Relaxed structures: Fm-3m HfN(100) on Fm-3m Cs2ZrCl6(100)

5 cells of HfN(100) on 1 of Cs2ZrCl6(100), with [031] along [011]; the film is strained by +2.2% and +2.2% in the plane and −0.5% along its normal. The learned potential PET-MAD placed the film on the substrate, for up to three pairs of terminations. DFT then relaxed up to 6 Å on each side of the interface, with the rest of the substrate held and the rest of the film rigid, and the same atoms of each slab alone.

The interface (24 Cl, 8 Cs, 30 Hf, 30 N and 4 Zr atoms), relaxed in r2SCAN+rVV10:
96
Lattice="7.2954 0 0 0 7.2954 0 0 0 48" pbc="T T F"
Cl 3.64 3.64 6.659
Cs 3.635 7.294 6.899
Cl 1.911 1.891 9.183
Cl 5.386 1.891 9.172
Zr 3.651 3.646 9.153
Cl 1.902 5.39 9.178
Cl 5.387 5.397 9.17
Cl 3.653 3.646 11.63
Cs 0.006 3.647 11.757
Cs 3.65 7.293 11.812
Cl 7.293 7.291 11.916
Zr 0 0 14.391
Cl 1.75 1.75 14.391
Cl 5.546 1.75 14.391
Cl 1.75 5.546 14.391
Cl 5.546 5.546 14.391
Cl 0 0 16.865
Cs 3.648 0 16.97
Cs 0 3.648 16.97
Cl 3.648 3.648 17.075
Cl 1.898 1.898 19.549
Cl 5.397 1.898 19.549
Zr 3.648 3.648 19.549
Cl 1.898 5.397 19.549
Cl 5.397 5.397 19.549
Cl 3.647 3.648 22.035
Cs 3.649 0.001 22.137
Cs 0.001 3.649 22.087
Cl 0.006 0 22.248
Zr 0 0.002 24.69
Cl 1.766 1.734 24.744
Cl 5.533 1.739 24.73
Cl 1.76 5.56 24.748
Cl 5.528 5.567 24.734
Cs 7.284 3.648 26.81
Cl 7.281 0.008 27.334
Hf 7.277 0.021 30.046
N 5.075 0.752 30.03
N 0.708 2.228 30.014
N 3.63 3.67 30.008
N 6.551 5.111 30.015
N 2.184 6.587 30.031
Hf 2.899 1.478 30.138
Hf 4.36 5.86 30.138
Hf 5.801 2.931 30.171
Hf 1.458 4.409 30.171
N 7.277 0.022 32.205
N 2.905 1.481 32.221
N 5.818 2.942 32.242
N 1.44 4.398 32.241
N 4.354 5.858 32.221
Hf 5.098 0.74 32.327
Hf 0.706 2.199 32.32
Hf 3.629 3.67 32.336
Hf 6.553 5.141 32.321
Hf 2.16 6.6 32.327
Hf 7.276 0.022 34.482
Hf 2.892 1.48 34.491
Hf 5.815 2.934 34.494
Hf 1.442 4.406 34.494
Hf 4.365 5.86 34.491
N 5.086 0.753 34.573
N 0.708 2.213 34.572
N 3.629 3.67 34.575
N 6.549 5.127 34.572
N 2.171 6.587 34.573
N 7.276 0.023 36.757
Hf 5.088 0.752 36.757
N 2.899 1.482 36.757
Hf 0.71 2.211 36.757
N 5.817 2.941 36.757
Hf 3.629 3.67 36.757
N 1.44 4.4 36.757
Hf 6.547 5.129 36.757
N 4.358 5.859 36.757
Hf 2.169 6.589 36.757
Hf 7.279 0.023 38.995
N 5.091 0.752 39.021
Hf 2.902 1.482 38.995
N 0.713 2.211 39.021
Hf 5.82 2.941 38.995
N 3.631 3.67 39.021
Hf 1.443 4.4 38.995
N 6.55 5.129 39.021
Hf 4.361 5.859 38.995
N 2.172 6.588 39.021
Hf 5.092 0.752 41.137
Hf 0.715 2.211 41.137
Hf 3.633 3.671 41.137
Hf 6.552 5.13 41.137
Hf 2.174 6.589 41.137
N 7.282 0.023 41.318
N 2.905 1.482 41.318
N 5.823 2.942 41.318
N 1.446 4.401 41.318
N 4.364 5.86 41.318

The slab of Fm-3m Cs2ZrCl6(100) alone (24 Cl, 8 Cs and 4 Zr atoms), relaxed in r2SCAN+rVV10:
36
Lattice="7.2954 0 0 0 7.2954 0 0 0 34.56" pbc="T T F"
Cl 3.64 3.64 6.969
Cs 3.635 7.294 7.209
Cl 1.911 1.891 9.493
Cl 5.386 1.891 9.482
Zr 3.651 3.646 9.463
Cl 1.902 5.39 9.487
Cl 5.387 5.397 9.479
Cl 3.653 3.646 11.94
Cs 0.006 3.647 12.067
Cs 3.65 7.293 12.122
Cl 7.293 7.291 12.226
Zr 0 0 14.701
Cl 1.75 1.75 14.701
Cl 5.546 1.75 14.701
Cl 1.75 5.546 14.701
Cl 5.546 5.546 14.701
Cl 0 0 17.175
Cs 3.648 0 17.28
Cs 0 3.648 17.28
Cl 3.648 3.648 17.385
Cl 1.898 1.898 19.859
Cl 5.397 1.898 19.859
Zr 3.648 3.648 19.859
Cl 1.898 5.397 19.859
Cl 5.397 5.397 19.859
Cl 3.647 3.647 22.334
Cs 0.003 3.65 22.444
Cs 3.652 0.001 22.504
Cl 0.001 7.294 22.62
Zr 0.001 0.004 25.096
Cl 1.74 1.756 25.075
Cl 5.551 1.754 25.071
Cl 1.735 5.54 25.076
Cl 5.554 5.546 25.075
Cs 7.286 3.65 27.356
Cl 7.292 0.001 27.591

The strained slab of Fm-3m HfN(100) alone (30 Hf and 30 N atoms), relaxed in r2SCAN+rVV10:
60
Lattice="7.2954 0 0 0 7.2954 0 0 0 25.6" pbc="T T F"
N 5.089 0.754 7.163
N 0.711 2.213 7.163
N 3.629 3.672 7.163
N 6.548 5.131 7.163
N 2.17 6.59 7.163
Hf 7.277 0.024 7.308
Hf 2.9 1.484 7.308
Hf 5.818 2.943 7.308
Hf 1.441 4.402 7.308
Hf 4.359 5.861 7.308
N 7.277 0.025 9.388
N 2.899 1.484 9.388
N 5.818 2.943 9.388
N 1.44 4.402 9.388
N 4.358 5.861 9.388
Hf 5.088 0.755 9.492
Hf 0.711 2.214 9.492
Hf 3.629 3.673 9.492
Hf 6.547 5.132 9.492
Hf 2.17 6.591 9.492
Hf 7.276 0.026 11.649
Hf 2.899 1.485 11.649
Hf 5.817 2.944 11.649
Hf 1.44 4.403 11.649
Hf 4.358 5.862 11.649
N 5.088 0.755 11.734
N 0.711 2.214 11.734
N 3.629 3.673 11.734
N 6.547 5.133 11.734
N 2.169 6.592 11.734
N 7.276 0.026 13.916
Hf 5.088 0.755 13.916
N 2.899 1.485 13.916
Hf 0.71 2.215 13.916
N 5.817 2.944 13.916
Hf 3.629 3.674 13.916
N 1.44 4.403 13.916
Hf 6.547 5.133 13.916
N 4.358 5.862 13.916
Hf 2.17 6.592 13.916
Hf 7.279 0.026 16.153
N 5.091 0.755 16.18
Hf 2.902 1.485 16.153
N 0.713 2.215 16.18
Hf 5.82 2.944 16.153
N 3.632 3.674 16.18
Hf 1.443 4.403 16.153
N 6.55 5.133 16.18
Hf 4.361 5.862 16.153
N 2.172 6.592 16.18
Hf 5.093 0.756 18.296
Hf 0.715 2.215 18.296
Hf 3.633 3.674 18.296
Hf 6.552 5.133 18.296
Hf 2.174 6.592 18.296
N 7.282 0.027 18.477
N 2.905 1.486 18.477
N 5.823 2.945 18.477
N 1.446 4.404 18.477
N 4.364 5.863 18.477
